Relaxed structures from a DFT study of the Σ25 (534)[11-2] symmetric tilt grain boundary in diamond-cubic Si

They can include metastable forms and reference structures, such as a clean host or a free molecule. Learned potentials proposed many of the starting structures, and made any amorphous part.

One form of the boundary (Si158), relaxed in r2SCAN:
158
Lattice="6.6678 0 0 2.2226 15.7162 0 0 0 30.6377" pbc="T T T"
Si 5.106 2.917 0.244
Si 7.33 6.856 0.233
Si 1.817 1.065 0.573
Si 3.944 4.935 0.63
Si 0.676 3.07 1.021
Si 7.335 14.88 1.123
Si 4.004 1.208 1.466
Si 4.068 12.985 1.473
Si 2.947 15.027 1.702
Si 7.393 11.139 1.933
Si 4.049 9.269 2.158
Si 6.243 13.158 2.354
Si 7.311 7.36 2.524
Si 2.955 11.29 2.704
Si 3.928 5.412 2.931
Si 6.235 9.428 3.025
Si 2.885 7.532 3.2
Si 0.706 3.536 3.353
Si 6.181 5.56 3.532
Si 4.017 1.641 3.817
Si 2.966 15.482 3.972
Si 2.924 3.676 4.216
Si 6.289 1.76 4.456
Si 6.216 13.623 4.714
Si 5.096 15.654 5.016
Si 2.949 11.809 5.057
Si 8.495 13.847 5.224
Si 6.212 9.985 5.342
Si 2.905 8.193 5.419
Si 6.241 6.134 5.738
Si 1.744 10.108 6.145
Si 5.1 11.975 6.053
Si 5.093 8.155 6.209
Si 1.798 6.406 6.287
Si 3.007 4.427 6.473
Si 6.686 1.445 6.734
Si 2.04 0.312 7.216
Si 5.151 4.844 7.341
Si 2.159 14.886 7.259
Si 6.396 3.105 8.253
Si 1.826 4.168 8.503
Si 1.36 6.477 8.52
Si 4.795 8.374 8.505
Si 1.551 10.213 8.553
Si 4.928 12.135 8.62
Si 5.767 6.376 9.009
Si 2.608 8.264 9.294
Si 5.997 10.167 9.368
Si 8.259 14.087 9.369
Si 2.613 0.223 9.577
Si 2.724 12.007 9.588
Si 5.965 13.879 9.911
Si 5.963 2.138 10.333
Si 0.456 0.083 10.576
Si 2.587 3.884 10.682
Si 3.718 1.866 10.93
Si 5.912 5.792 11.222
Si 2.644 7.772 11.542
Si 7.069 3.778 11.578
Si 6.005 9.674 11.701
Si 3.662 5.662 11.829
Si 2.705 11.549 11.976
Si 7.059 7.606 12.193
Si 5.981 13.413 12.308
Si 3.805 9.534 12.548
Si 7.149 11.407 12.79
Si 2.675 15.313 12.893
Si 3.791 13.26 13.208
Si 3.739 1.423 13.263
Si 7.083 15.101 13.566
Si 7.067 3.319 13.843
Si 1.551 1.289 14.127
Si 3.675 5.196 14.11
Si 4.808 3.169 14.478
Si 7.067 7.12 14.485
Si 3.8 9.042 14.844
Si 1.486 5.069 14.95
Si 7.148 10.929 15.127
Si 4.83 6.941 15.19
Si 1.56 8.86 15.552
Si 3.784 12.799 15.563
Si 4.947 10.781 15.949
Si 7.073 14.651 15.891
Si 8.214 12.646 16.34
Si 1.556 0.836 16.441
Si 4.823 2.731 16.792
Si 4.887 14.508 16.785
Si 5.944 0.689 17.021
Si 1.497 4.577 17.251
Si 4.841 6.448 17.477
Si 2.647 2.558 17.673
Si 1.579 8.356 17.843
Si 5.936 4.426 18.022
Si 4.962 10.304 18.25
Si 2.656 6.288 18.344
Si 6.005 8.184 18.519
Si 8.184 12.18 18.672
Si 2.71 10.157 18.851
Si 4.873 14.076 19.136
Si 5.924 0.234 19.291
Si 5.966 12.04 19.535
Si 2.601 13.956 19.775
Si 2.675 2.093 20.033
Si 3.794 0.062 20.335
Si 5.942 3.907 20.376
Si 0.395 1.869 20.542
Si 2.679 5.731 20.661
Si 5.986 7.523 20.738
Si 2.65 9.582 21.057
Si 3.791 3.741 21.372
Si 7.146 5.608 21.464
Si 3.797 7.561 21.528
Si 7.092 9.31 21.606
Si 5.883 11.289 21.792
Si 2.204 14.271 22.053
Si 6.851 15.404 22.535
Si 6.732 0.831 22.578
Si 3.739 10.873 22.66
Si 2.494 12.611 23.572
Si 4.095 7.342 23.824
Si 7.53 9.239 23.839
Si 7.064 11.548 23.822
Si 3.962 3.581 23.939
Si 7.339 5.503 23.872
Si 3.123 9.341 24.328
Si 6.282 7.452 24.613
Si 0.631 1.629 24.688
Si 2.893 5.549 24.686
Si 6.166 3.709 24.907
Si 6.278 15.493 24.896
Si 2.925 1.837 25.23
Si 2.927 13.578 25.651
Si 8.435 15.633 25.894
Si 6.304 11.833 26.001
Si 5.172 13.85 26.249
Si 2.979 9.925 26.54
Si 6.246 7.945 26.86
Si 1.821 11.939 26.897
Si 2.885 6.043 27.02
Si 5.228 10.055 27.148
Si 6.185 4.167 27.294
Si 1.831 8.111 27.512
Si 2.909 2.303 27.627
Si 5.085 6.182 27.867
Si 1.742 4.309 28.109
Si 6.216 0.404 28.212
Si 5.099 2.456 28.527
Si 5.152 14.293 28.582
Si 1.808 0.615 28.885
Si 1.824 12.397 29.161
Si 5.215 10.52 29.429
Si 7.34 14.427 29.446
Si 1.823 8.597 29.804
Si 4.082 12.547 29.797
Si 5.091 6.674 30.163
Si 7.405 10.648 30.269
Si 1.742 4.787 30.446
Si 4.061 8.775 30.508

One form of the boundary (Si152), relaxed in r2SCAN:
152
Lattice="6.6678 0 0 2.2226 15.7162 0 0 0 29.3937" pbc="T T T"
Si 5.833 14.781 0.008
Si 3.564 10.85 0.426
Si 6.906 8.996 0.715
Si 2.444 12.918 0.667
Si 5.851 11.078 1.055
Si 3.487 7.049 1.322
Si 6.857 5.173 1.601
Si 2.413 9.133 1.662
Si 3.476 3.335 1.786
Si 5.777 7.255 1.849
Si 6.81 1.409 1.932
Si 5.86 15.301 2.248
Si 2.362 1.487 2.622
Si 5.677 3.373 2.576
Si 2.361 5.279 2.554
Si 2.49 13.499 2.966
Si 5.975 11.721 3.323
Si 7.996 15.515 3.298
Si 4.764 13.684 3.495
Si 5.978 8.067 3.985
Si 2.451 9.744 3.995
Si 8.16 11.879 4.324
Si 4.826 10.029 4.381
Si 2.088 1.242 4.898
Si 5.439 3.099 4.923
Si 2.127 5.033 5.079
Si 6.399 0.983 5.287
Si 5.44 14.989 5.259
Si 3.223 3.058 5.76
Si 5.425 6.812 5.835
Si 6.6 4.803 6.028
Si 1.987 8.677 6.102
Si 3.154 6.669 6.433
Si 5.224 10.394 6.663
Si 1.889 12.267 6.727
Si 6.494 8.471 7.083
Si 3.026 10.31 7.425
Si 5.345 14.249 7.41
Si 6.413 0.419 7.568
Si 6.4 12.171 7.663
Si 3.031 14.048 7.867
Si 3.167 2.442 8.039
Si 4.227 0.345 8.432
Si 6.516 4.267 8.351
Si 0.906 2.188 8.699
Si 3.128 6.159 8.791
Si 4.291 4.149 9.193
Si 6.481 7.997 9.355
Si 0.92 5.952 9.611
Si 3.066 9.858 9.713
Si 6.419 11.726 9.983
Si 4.232 7.84 10.057
Si 3.076 13.604 10.22
Si 7.54 9.725 10.521
Si 6.471 15.573 10.712
Si 4.203 11.596 10.782
Si 0.901 1.716 11.014
Si 7.544 13.489 11.059
Si 4.215 15.359 11.328
Si 4.258 3.663 11.51
Si 5.358 1.605 11.836
Si 0.885 5.489 11.911
Si 2.001 3.453 12.186
Si 4.237 7.378 12.404
Si 5.35 5.338 12.777
Si 7.56 9.258 12.819
Si 1.989 7.192 13.11
Si 4.223 11.116 13.113
Si 7.573 13.008 13.366
Si 5.358 9.101 13.629
Si 4.238 14.873 13.614
Si 2.011 10.999 13.948
Si 5.341 1.119 14.126
Si 5.369 12.857 14.165
Si 8.705 14.79 14.38
Si 1.961 2.983 14.471
Si 3.058 0.936 14.705
Si 5.326 4.866 15.123
Si 6.447 2.798 15.364
Si 1.984 6.721 15.412
Si 3.039 4.639 15.752
Si 5.403 8.667 16.019
Si 2.033 10.543 16.298
Si 6.477 6.583 16.359
Si 3.114 8.462 16.546
Si 5.414 12.381 16.483
Si 2.081 14.307 16.629
Si 3.03 0.415 16.945
Si 6.53 10.437 17.251
Si 3.213 12.344 17.272
Si 6.529 14.229 17.319
Si 6.4 2.217 17.663
Si 0.894 0.202 17.994
Si 2.916 3.995 18.02
Si 4.126 2.032 18.192
Si 6.439 5.973 18.692
Si 2.912 7.649 18.682
Si 0.731 3.837 19.021
Si 4.064 5.687 19.078
Si 3.451 12.617 19.62
Si 6.802 14.475 19.595
Si 6.763 10.683 19.776
Si 3.451 0.727 19.956
Si 2.492 14.734 19.984
Si 3.465 8.904 20.532
Si 5.668 12.658 20.457
Si 2.29 10.914 20.725
Si 6.904 7.039 20.799
Si 5.736 9.047 21.13
Si 7.002 3.45 21.423
Si 3.667 5.322 21.36
Si 2.396 7.245 21.779
Si 3.546 1.467 22.107
Si 5.865 5.406 22.122
Si 2.477 15.297 22.265
Si 2.49 3.545 22.36
Si 5.86 1.668 22.564
Si 5.723 13.275 22.736
Si 2.375 11.449 23.048
Si 4.663 15.372 23.129
Si 7.984 13.528 23.396
Si 5.763 9.558 23.488
Si 4.6 11.568 23.89
Si 2.409 7.719 24.052
Si 7.97 9.765 24.307
Si 5.825 5.859 24.41
Si 2.472 3.99 24.68
Si 4.658 7.877 24.754
Si 5.814 2.113 24.916
Si 1.35 5.991 25.218
Si 2.419 0.143 25.409
Si 4.688 4.12 25.479
Si 7.99 14 25.711
Si 1.346 2.227 25.756
Si 4.675 0.357 26.025
Si 4.632 12.053 26.207
Si 3.532 14.111 26.533
Si 8.005 10.228 26.608
Si 6.889 12.263 26.882
Si 4.654 8.338 27.101
Si 1.331 6.459 27.516
Si 3.54 10.378 27.474
Si 4.668 4.6 27.81
Si 6.901 8.524 27.807
Si 1.317 2.709 28.063
Si 4.652 0.843 28.311
Si 3.533 6.616 28.326
Si 6.88 4.717 28.645
Si 3.55 14.597 28.822
Si 3.521 2.859 28.862
Si 0.185 0.927 29.077
Si 6.929 12.733 29.168

One form of the boundary (Si156), relaxed in r2SCAN:
156
Lattice="6.6678 0 0 2.2226 15.7162 0 0 0 30.1674" pbc="T T T"
Si 0.368 0.626 0.035
Si 5.926 2.69 0.363
Si 5.871 14.417 0.402
Si 2.533 12.534 0.664
Si 2.588 0.775 0.791
Si 5.866 10.68 0.996
Si 8.116 14.598 1.09
Si 2.548 8.786 1.25
Si 4.724 12.677 1.534
Si 5.876 6.911 1.823
Si 8.089 10.787 1.782
Si 4.727 8.945 2.09
Si 2.609 5.014 2.193
Si 1.488 7.059 2.434
Si 5.953 3.192 2.661
Si 2.582 1.242 3.108
Si 4.794 5.211 3.064
Si 8.099 15.097 3.371
Si 1.526 3.324 3.45
Si 4.832 1.482 3.797
Si 4.68 13.11 3.898
Si 8.067 11.226 4.112
Si 3.623 15.193 4.229
Si 4.686 9.384 4.377
Si 6.989 13.291 4.379
Si 1.499 7.528 4.71
Si 6.891 9.451 5.121
Si 3.547 11.337 5.067
Si 4.819 5.726 5.407
Si 3.654 7.742 5.703
Si 1.603 3.856 5.777
Si 7.101 5.869 5.967
Si 4.885 2.106 6.069
Si 1.385 0.037 6.519
Si 7.066 14.032 6.527
Si 3.788 4.084 6.744
Si 3.74 0.293 6.919
Si 0.438 2.158 6.891
Si 6.504 9.082 7.406
Si 3.163 10.95 7.476
Si 7.653 7.12 7.82
Si 4.129 8.815 7.803
Si 6.429 12.728 8.298
Si 7.648 10.771 8.47
Si 3.004 14.579 8.521
Si 4.161 12.563 8.843
Si 4.029 0.538 9.194
Si 0.68 2.434 9.241
Si 4.022 4.329 9.258
Si 7.526 14.346 9.536
Si 1.812 0.474 9.89
Si 5.145 2.39 10.027
Si 7.444 6.307 9.961
Si 4.09 8.194 10.133
Si 1.859 4.229 10.231
Si 5.147 6.1 10.474
Si 7.526 10.121 10.734
Si 1.923 8.044 11.087
Si 4.119 11.984 11.143
Si 5.239 9.915 11.372
Si 7.491 13.818 11.769
Si 1.932 11.776 12.006
Si 4.072 15.714 12.142
Si 5.188 1.918 12.345
Si 5.217 13.674 12.391
Si 1.882 3.776 12.591
Si 5.186 5.662 12.859
Si 8.518 15.596 12.852
Si 2.995 1.772 13.17
Si 6.332 3.662 13.411
Si 1.926 7.569 13.392
Si 3.004 5.501 13.747
Si 5.222 9.45 13.717
Si 6.329 7.392 14.024
Si 1.893 11.296 14.281
Si 3.032 9.273 14.597
Si 5.195 13.205 14.689
Si 6.306 11.157 14.968
Si 8.523 15.09 15.118
Si 2.964 13.027 15.447
Si 3.02 1.299 15.485
Si 6.357 3.182 15.748
Si 6.303 14.941 15.874
Si 3.024 5.036 16.079
Si 0.775 1.118 16.174
Si 6.342 6.93 16.334
Si 4.166 3.039 16.618
Si 0.801 4.929 16.866
Si 3.015 8.805 16.907
Si 4.163 6.771 17.174
Si 6.282 10.702 17.277
Si 7.402 8.657 17.518
Si 2.937 12.524 17.745
Si 4.096 10.505 18.148
Si 6.308 14.474 18.192
Si 0.792 0.619 18.455
Si 7.364 12.393 18.534
Si 4.058 14.234 18.88
Si 4.21 2.606 18.982
Si 0.824 4.49 19.196
Si 5.268 0.523 19.313
Si 1.901 2.425 19.463
Si 4.205 6.332 19.461
Si 7.391 8.188 19.794
Si 5.343 4.379 20.15
Si 1.999 6.266 20.205
Si 4.071 9.99 20.491
Si 5.237 7.974 20.786
Si 7.287 11.86 20.86
Si 1.789 9.847 21.051
Si 4.005 13.61 21.152
Si 1.825 1.684 21.611
Si 7.506 15.679 21.602
Si 5.102 11.632 21.828
Si 8.452 13.558 21.975
Si 5.15 15.423 22.003
Si 2.386 6.634 22.49
Si 5.728 4.766 22.56
Si 4.761 6.901 22.887
Si 1.238 8.597 22.904
Si 2.461 2.988 23.381
Si 5.887 1.137 23.605
Si 1.242 4.945 23.553
Si 4.729 3.153 23.927
Si 4.869 11.387 24.342
Si 8.21 13.282 24.325
Si 4.861 15.178 24.277
Si 1.364 1.37 24.62
Si 1.446 9.409 25.045
Si 7.079 15.242 24.973
Si 3.745 13.326 25.11
Si 4.801 7.522 25.217
Si 7.032 11.487 25.314
Si 3.743 9.616 25.558
Si 1.364 5.595 25.818
Si 4.771 3.732 26.226
Si 6.968 7.672 26.171
Si 3.651 5.801 26.455
Si 1.399 1.898 26.852
Si 6.959 3.941 27.09
Si 4.818 0.003 27.226
Si 3.702 13.798 27.429
Si 3.673 2.042 27.474
Si 7.008 11.94 27.675
Si 0.372 0.12 27.936
Si 3.705 10.054 27.943
Si 5.895 13.944 28.253
Si 6.964 8.147 28.476
Si 2.558 12.054 28.494
Si 3.668 6.266 28.8
Si 5.887 10.216 28.831
Si 2.562 8.325 29.107
Si 6.998 4.421 29.365
Si 5.859 6.444 29.681
Si 3.696 2.511 29.773
Si 2.584 4.559 30.052

One form of the boundary (Si158), relaxed in r2SCAN:
158
Lattice="6.6678 0 0 2.2226 15.7162 0 0 0 30.6834" pbc="T T T"
Si 3.378 4.588 0.165
Si 6.684 14.489 0.416
Si 6.742 2.749 0.534
Si 3.388 0.858 0.777
Si 3.452 12.61 0.854
Si 2.269 14.64 1.016
Si 6.819 10.721 1.114
Si 5.688 12.702 1.643
Si 3.481 8.862 1.825
Si 6.781 6.945 1.855
Si 2.316 10.915 2.025
Si 5.822 9.022 2.361
Si 3.343 5.054 2.526
Si 6.729 3.265 2.901
Si 2.24 7.092 2.889
Si 3.382 1.397 3.056
Si 5.59 5.36 3.104
Si 2.274 15.153 3.242
Si 5.586 1.425 3.834
Si 2.259 3.334 3.798
Si 5.719 13.329 3.95
Si 4.481 15.292 3.896
Si 1.773 11.319 4.294
Si 6.831 9.557 4.479
Si 7.923 13.606 4.67
Si 1.279 7.506 5.047
Si 5.722 6.559 5.114
Si 4.968 8.933 5.709
Si 3.325 10.759 5.927
Si 4.81 12.665 6.095
Si 4.174 15 6.148
Si 5.392 1.266 6.181
Si 2.131 3.151 6.292
Si 8.58 14.887 6.604
Si 3.181 1.114 6.978
Si 5.456 5.142 6.976
Si 6.578 3.051 7.173
Si 2.06 6.967 7.286
Si 3.19 4.891 7.569
Si 5.455 8.69 7.954
Si 2.265 10.582 8.072
Si 6.606 6.696 8.286
Si 5.519 12.475 8.366
Si 3.229 8.54 8.648
Si 6.666 10.485 8.833
Si 2.094 14.353 8.877
Si 3.298 12.337 9.241
Si 3.252 0.636 9.261
Si 6.599 2.51 9.514
Si 6.533 14.248 9.578
Si 3.227 4.388 9.939
Si 1.008 0.435 9.956
Si 4.39 2.367 10.357
Si 6.595 6.216 10.535
Si 1.032 4.165 10.779
Si 3.218 8.092 10.932
Si 4.351 6.062 11.208
Si 6.62 10.028 11.165
Si 3.262 11.887 11.56
Si 7.655 7.971 11.653
Si 6.544 13.776 11.892
Si 4.399 9.858 11.979
Si 7.697 11.766 12.326
Si 3.252 15.673 12.286
Si 4.396 1.868 12.671
Si 4.343 13.617 12.713
Si 7.692 15.5 13.025
Si 1.021 3.691 13.08
Si 2.183 1.679 13.443
Si 4.356 5.616 13.522
Si 5.465 3.58 13.887
Si 7.637 7.491 13.929
Si 2.112 5.449 14.184
Si 4.398 9.397 14.314
Si 7.698 11.297 14.641
Si 5.434 7.326 14.79
Si 2.132 9.249 14.942
Si 4.353 13.134 15.031
Si 7.716 15.004 15.335
Si 5.512 11.129 15.507
Si 2.207 1.227 15.758
Si 2.149 12.968 15.876
Si 5.503 14.858 16.119
Si 5.438 3.107 16.196
Si 6.622 1.076 16.357
Si 2.071 4.995 16.456
Si 3.202 3.014 16.984
Si 5.41 6.855 17.166
Si 2.109 8.771 17.197
Si 6.574 4.801 17.367
Si 3.069 6.694 17.703
Si 5.547 10.662 17.868
Si 6.65 8.624 18.231
Si 2.161 12.451 18.243
Si 3.3 10.356 18.445
Si 5.508 14.319 18.398
Si 6.616 0.563 18.583
Si 6.631 12.382 19.14
Si 4.41 0.424 19.238
Si 3.304 14.291 19.176
Si 3.171 2.387 19.292
Si 7.117 4.398 19.635
Si 2.06 6.159 19.821
Si 0.968 2.111 20.011
Si 7.611 8.21 20.389
Si 3.168 9.157 20.456
Si 3.923 6.783 21.05
Si 5.566 4.957 21.269
Si 4.08 3.051 21.436
Si 4.716 0.716 21.49
Si 3.498 14.45 21.523
Si 6.759 12.565 21.633
Si 0.31 0.829 21.946
Si 3.434 10.574 22.318
Si 5.709 14.602 22.319
Si 2.312 12.666 22.515
Si 6.831 8.749 22.627
Si 5.7 10.825 22.91
Si 3.436 7.026 23.296
Si 6.626 5.134 23.413
Si 2.284 9.02 23.627
Si 3.372 3.241 23.708
Si 5.661 7.176 23.99
Si 6.796 1.364 24.219
Si 2.224 5.231 24.174
Si 5.593 3.379 24.582
Si 5.639 15.08 24.603
Si 2.357 1.468 24.92
Si 2.291 13.206 24.856
Si 5.664 11.329 25.28
Si 7.883 15.281 25.297
Si 4.5 13.349 25.698
Si 2.295 9.5 25.877
Si 7.858 11.551 26.121
Si 5.672 7.624 26.274
Si 2.271 5.688 26.506
Si 4.54 9.654 26.55
Si 5.629 3.83 26.902
Si 1.235 7.745 26.994
Si 2.346 1.941 27.234
Si 4.491 5.858 27.321
Si 5.638 0.043 27.627
Si 1.193 3.95 27.667
Si 4.494 13.848 28.012
Si 4.547 2.099 28.055
Si 1.199 0.216 28.367
Si 7.869 12.025 28.421
Si 6.707 14.037 28.785
Si 4.534 10.1 28.864
Si 3.425 12.137 29.229
Si 1.254 8.226 29.271
Si 6.779 10.267 29.525
Si 4.492 6.32 29.656
Si 1.193 4.419 29.983
Si 3.456 8.39 30.132
Si 6.758 6.467 30.284
Si 4.537 2.582 30.373
Si 1.174 0.712 30.676

The cleaved cell (Si158), relaxed in r2SCAN:
158
Lattice="6.6678 0 0 2.2226 15.7162 0 0 0 43.6377" pbc="T T F"
Si 2.741 4.918 6.66
Si 2.338 0.929 7.398
Si 4.838 4.691 7.553
Si 5.031 8.541 7.649
Si 0.096 0.455 7.805
Si 1.722 6.586 7.842
Si 6.155 2.769 7.893
Si 1.832 3.21 8.009
Si 6.079 6.509 8.341
Si 5.017 12.325 8.41
Si 2.895 8.408 8.698
Si 1.599 10.359 8.844
Si 5.956 10.229 9.033
Si 8.237 14.287 9.166
Si 2.851 12.249 9.344
Si 2.632 0.218 9.633
Si 5.994 13.902 9.853
Si 5.944 2.148 10.179
Si 2.486 3.801 10.262
Si 0.465 0.118 10.555
Si 5.955 5.868 10.659
Si 3.709 1.891 10.846
Si 2.629 7.766 10.999
Si 7.05 3.867 11.269
Si 3.668 5.65 11.272
Si 5.998 9.702 11.369
Si 2.639 11.584 11.711
Si 7.063 7.636 11.769
Si 3.762 9.528 12.128
Si 5.987 13.452 12.183
Si 7.107 11.413 12.552
Si 2.607 15.3 12.82
Si 3.767 13.26 12.999
Si 3.727 1.46 13.132
Si 7.032 3.366 13.54
Si 7.028 15.124 13.461
Si 3.679 5.234 13.642
Si 1.514 1.337 13.915
Si 7.065 7.131 14.086
Si 4.795 3.242 14.229
Si 3.763 9.048 14.457
Si 1.509 5.108 14.586
Si 4.818 6.958 14.79
Si 7.113 10.927 14.868
Si 1.538 8.859 15.213
Si 3.745 12.796 15.336
Si 4.901 10.766 15.643
Si 7.031 14.665 15.739
Si 8.173 12.644 16.1
Si 1.518 0.871 16.217
Si 4.802 2.784 16.533
Si 4.83 14.525 16.562
Si 5.908 0.733 16.792
Si 1.499 4.614 16.913
Si 4.823 6.469 17.11
Si 2.628 2.6 17.41
Si 1.557 8.363 17.516
Si 5.939 4.474 17.719
Si 4.921 10.301 17.949
Si 2.651 6.311 18.024
Si 5.98 8.189 18.193
Si 8.148 12.181 18.42
Si 2.675 10.155 18.56
Si 4.824 14.088 18.897
Si 5.89 0.266 19.048
Si 5.92 12.043 19.25
Si 2.552 13.972 19.517
Si 2.65 2.126 19.765
Si 3.754 0.087 20.072
Si 5.931 3.944 20.08
Si 0.372 1.903 20.278
Si 2.663 5.753 20.352
Si 5.961 7.531 20.421
Si 2.618 9.584 20.768
Si 3.78 3.774 21.084
Si 7.136 5.634 21.174
Si 3.781 7.572 21.236
Si 7.058 9.317 21.306
Si 5.842 11.291 21.506
Si 2.157 14.296 21.789
Si 6.698 0.859 22.306
Si 6.813 15.435 22.265
Si 3.697 10.882 22.373
Si 2.448 12.619 23.29
Si 4.076 7.359 23.538
Si 7.501 9.241 23.54
Si 7.025 11.547 23.536
Si 7.325 5.521 23.587
Si 3.948 3.609 23.652
Si 3.089 9.352 24.047
Si 6.261 7.463 24.332
Si 0.607 1.653 24.408
Si 2.876 5.572 24.413
Si 6.148 3.732 24.63
Si 6.247 15.516 24.612
Si 2.902 1.862 24.934
Si 2.886 13.588 25.366
Si 8.407 15.653 25.605
Si 6.268 11.835 25.719
Si 5.136 13.858 25.936
Si 2.942 9.932 26.268
Si 6.23 7.957 26.58
Si 1.782 11.951 26.623
Si 2.871 6.061 26.753
Si 5.193 10.055 26.872
Si 6.169 4.192 27.021
Si 2.89 2.33 27.32
Si 1.806 8.12 27.264
Si 5.074 6.206 27.599
Si 1.726 4.325 27.84
Si 6.188 0.432 27.915
Si 5.067 2.48 28.241
Si 5.109 14.303 28.256
Si 1.79 0.638 28.564
Si 1.778 12.411 28.893
Si 7.287 14.461 29.122
Si 5.182 10.504 29.159
Si 4.057 12.545 29.468
Si 1.804 8.596 29.568
Si 5.1 6.697 29.897
Si 7.367 10.649 30.005
Si 1.742 4.795 30.183
Si 4.038 8.77 30.284
Si 5.071 2.947 30.597
Si 7.334 6.841 30.653
Si 1.819 1.122 30.885
Si 3.949 4.979 30.997
Si 0.63 3.078 31.366
Si 7.242 14.935 31.427
Si 4.067 12.98 31.775
Si 2.892 15.004 31.776
Si 3.962 1.298 31.899
Si 7.353 11.115 32.309
Si 4.035 9.267 32.586
Si 6.242 13.19 32.675
Si 7.316 7.28 32.978
Si 2.931 11.306 33.004
Si 3.896 5.476 33.291
Si 6.241 9.349 33.427
Si 0.635 3.448 33.708
Si 2.873 7.58 33.732
Si 6.123 5.459 34.029
Si 2.847 15.331 34.04
Si 3.868 1.801 34.319
Si 2.73 3.973 34.669
Si 6.22 1.61 34.799
Si 6.173 13.57 35.042
Si 4.925 15.621 35.174
Si 3.139 11.667 35.368
Si 8.527 13.759 35.491
Si 6.307 9.768 35.757
Si 1.984 9.62 35.895
Si 6.818 6.334 36.035
Si 3.202 7.619 36.137
Si 0.629 0.118 36.415
Si 5.266 11.858 36.42
Si 2.203 5.468 36.624
Si 5.423 7.941 36.978

The cleaved cell (Si158), relaxed in r2SCAN:
158
Lattice="6.6678 0 0 2.2226 15.7162 0 0 0 43.6377" pbc="T T F"
Si 1.513 6.559 6.466
Si 6.204 3.541 6.869
Si 1.624 4.511 7.443
Si 6.14 5.893 7.545
Si 4.951 7.931 7.591
Si 1.632 10.14 7.666
Si 2.648 8.037 7.917
Si 4.913 11.998 7.992
Si 6.044 9.928 8.259
Si 8.238 14.047 8.382
Si 2.661 0.179 8.744
Si 2.678 11.984 8.666
Si 5.983 2.316 8.976
Si 5.993 13.83 9.007
Si 0.405 0.189 9.375
Si 2.577 3.961 9.509
Si 3.783 1.954 9.788
Si 5.965 5.857 9.934
Si 2.631 7.716 10.272
Si 7.063 3.815 10.416
Si 3.73 5.678 10.634
Si 5.983 9.609 10.637
Si 7.081 7.578 11.046
Si 2.653 11.54 10.998
Si 3.752 9.481 11.373
Si 5.965 13.421 11.351
Si 7.092 11.385 11.738
Si 2.63 15.372 11.729
Si 3.757 1.502 12.13
Si 3.738 13.309 12.135
Si 7.072 15.165 12.491
Si 7.072 3.35 12.687
Si 3.718 5.224 12.938
Si 1.555 1.323 12.968
Si 7.09 7.105 13.345
Si 4.833 3.208 13.371
Si 3.777 9.023 13.692
Si 1.525 5.074 13.797
Si 4.848 6.95 14.052
Si 7.116 10.911 14.054
Si 1.552 8.849 14.434
Si 3.751 12.832 14.474
Si 4.9 10.787 14.814
Si 7.062 14.691 14.802
Si 8.182 12.664 15.234
Si 1.555 0.868 15.297
Si 4.831 2.763 15.679
Si 4.871 14.539 15.68
Si 5.951 0.722 15.91
Si 1.515 4.597 16.108
Si 4.849 6.465 16.346
Si 2.652 2.58 16.545
Si 1.574 8.363 16.727
Si 5.954 4.453 16.898
Si 4.934 10.319 17.123
Si 2.663 6.303 17.216
Si 5.997 8.206 17.393
Si 8.163 12.197 17.564
Si 2.69 10.172 17.739
Si 4.858 14.098 18.025
Si 5.924 0.261 18.175
Si 5.943 12.056 18.418
Si 2.587 13.976 18.662
Si 2.673 2.117 18.907
Si 3.787 0.085 19.208
Si 5.949 3.935 19.254
Si 0.395 1.894 19.424
Si 2.681 5.753 19.535
Si 5.981 7.548 19.613
Si 2.637 9.598 19.946
Si 3.794 3.766 20.245
Si 7.151 5.639 20.342
Si 3.797 7.58 20.409
Si 7.081 9.33 20.498
Si 5.864 11.306 20.684
Si 2.185 14.286 20.939
Si 6.833 15.42 21.404
Si 6.714 0.85 21.451
Si 3.722 10.886 21.552
Si 2.466 12.619 22.457
Si 4.102 7.366 22.706
Si 7.529 9.251 22.73
Si 7.042 11.553 22.723
Si 3.961 3.608 22.809
Si 7.345 5.536 22.75
Si 3.12 9.355 23.228
Si 6.283 7.475 23.516
Si 0.618 1.652 23.552
Si 2.899 5.58 23.571
Si 6.168 3.741 23.769
Si 6.256 15.503 23.756
Si 2.913 1.855 24.081
Si 2.909 13.582 24.531
Si 8.415 15.642 24.737
Si 6.294 11.835 24.913
Si 5.155 13.854 25.114
Si 2.976 9.931 25.448
Si 6.252 7.972 25.769
Si 1.818 11.941 25.798
Si 2.897 6.08 25.909
Si 6.191 4.211 26.15
Si 5.215 10.067 26.092
Si 2.893 2.322 26.465
Si 1.829 8.133 26.453
Si 5.092 6.218 26.776
Si 6.189 0.414 27.037
Si 1.752 4.339 26.967
Si 5.092 2.484 27.323
Si 5.128 14.294 27.439
Si 1.774 0.619 27.696
Si 1.817 12.395 28.066
Si 7.325 14.425 28.264
Si 5.188 10.526 28.391
Si 4.075 12.572 28.717
Si 1.813 8.621 28.766
Si 5.103 6.717 29.086
Si 7.379 10.675 29.224
Si 1.768 4.822 29.302
Si 4.035 8.79 29.527
Si 5.1 2.956 29.645
Si 7.341 6.856 29.824
Si 1.769 1.067 30.003
Si 3.971 4.962 30.148
Si 0.659 3.094 30.42
Si 7.32 14.885 30.551
Si 3.983 1.217 30.757
Si 4.073 13.028 31.042
Si 2.901 15.053 31.188
Si 7.358 11.18 31.538
Si 4.013 9.278 31.858
Si 6.263 13.26 31.925
Si 7.343 7.343 32.146
Si 2.922 11.352 32.281
Si 3.982 5.436 32.467
Si 6.246 9.39 32.613
Si 0.673 3.55 32.726
Si 2.9 7.478 32.922
Si 3.965 1.672 33.025
Si 6.221 5.553 33.181
Si 2.883 3.665 33.549
Si 2.9 15.503 33.455
Si 6.171 1.811 33.735
Si 6.292 13.811 34.299
Si 2.799 0.165 34.377
Si 2.935 11.846 34.636
Si 6.288 9.788 34.959
Si 8.584 14.063 35.034
Si 5.21 11.901 35.232
Si 2.944 7.758 35.287
Si 6.295 5.807 35.55
Si 1.883 9.901 35.581
Si 2.905 3.609 35.95
Si 5.201 7.892 35.915
Si 6.402 1.805 36.06
Si 5.24 3.786 36.195
Si 1.884 5.796 36.224
Si 2.084 1.345 36.345
Si 2.325 15.467 37.172
